Relaxed structures: AlAs0.125Sb0.875/Al0.75Ga0.25Sb on Al0.75Ga0.25Sb(001)

Each layer is strained to the substrate's lattice, and an alloy is one quasirandom cell.

A superlattice of the two layers (Al43As4Ga5Sb44), relaxed in r2SCAN:
96
Lattice="8.6988 0 0 0 8.6988 0 0 0 36.6217" pbc="T T T"
Al 4.342 4.349 0.721
Al 4.24 0.004 0.823
Al 0.01 4.321 0.771
Al 0.118 0.03 0.862
As 2.202 0.029 2.293
Sb 6.507 0.024 2.268
Sb 2.2 4.331 2.289
Sb 6.501 4.321 2.276
Al 2.188 6.632 3.682
Al 2.278 2.079 3.775
Al 6.519 6.528 3.76
Al 6.41 2.164 3.854
Sb 0.013 2.158 5.246
Sb 0.023 6.54 5.249
As 4.327 2.153 5.258
Sb 4.333 6.537 5.263
Al 4.349 0.103 6.71
Al 4.335 4.239 6.689
Al 0 0.005 6.796
Al 0.015 4.343 6.772
Sb 2.196 0.015 8.29
Sb 6.504 0.016 8.291
Sb 2.196 4.331 8.288
Sb 6.505 4.332 8.291
Al 2.177 2.173 9.839
Al 2.192 6.522 9.815
Al 6.51 6.539 9.838
Al 6.526 2.158 9.862
Sb 0.019 2.153 11.389
Sb 4.335 2.154 11.387
Sb 0.018 6.544 11.388
Sb 4.335 6.546 11.386
Al 0.007 4.334 12.904
Al 4.346 4.35 12.88
Al 0.111 0.016 12.99
Al 4.247 0 12.967
As 2.198 0.024 14.42
Sb 6.51 0.017 14.417
Sb 2.192 4.335 14.43
Sb 6.51 4.324 14.427
Al 2.185 6.636 15.819
Al 2.277 2.074 15.906
Al 6.525 6.526 15.914
Al 6.41 2.163 16
Sb 0.019 2.15 17.386
As 4.32 2.155 17.388
Sb 0.031 6.548 17.4
Sb 4.328 6.541 17.4
Al 4.344 0.113 18.848
Ga 4.316 4.255 18.822
Al 0.028 4.34 18.899
Al 0.002 0.009 18.956
Sb 2.205 0.021 20.447
Sb 6.491 0.022 20.436
Sb 2.201 4.326 20.437
Sb 6.494 4.327 20.379
Al 6.488 6.512 21.937
Al 2.182 2.174 22.005
Al 6.514 2.188 21.982
Al 2.207 6.523 21.964
Sb 4.354 2.179 23.545
Sb 8.692 2.18 23.52
Sb 4.355 6.52 23.54
Sb 8.689 6.52 23.47
Al 8.695 4.359 25.048
Al 8.693 8.69 25.046
Ga 4.354 0.001 25.069
Ga 4.351 4.349 25.072
Sb 6.518 0.004 26.604
Sb 6.52 4.348 26.599
Sb 2.176 4.354 26.592
Sb 2.178 8.695 26.596
Al 2.178 2.182 28.138
Ga 6.515 2.18 28.135
Al 2.181 6.519 28.146
Al 6.515 6.521 28.144
Sb 4.358 2.186 29.691
Sb 8.686 2.18 29.67
Sb 4.352 6.513 29.698
Sb 8.694 6.519 29.678
Al 8.694 0.002 31.209
Ga 4.363 4.35 31.245
Al 8.68 4.349 31.229
Al 4.354 8.697 31.228
Sb 2.173 4.352 32.754
Sb 6.522 4.354 32.816
Sb 2.167 8.697 32.752
Sb 6.532 8.694 32.768
Al 6.525 2.147 34.336
Al 2.176 2.174 34.287
Al 2.162 6.525 34.305
Al 6.536 6.552 34.357
Sb 4.327 2.148 35.85
Sb 0.026 2.151 35.858
Sb 0.025 6.547 35.913
Sb 4.325 6.553 35.857
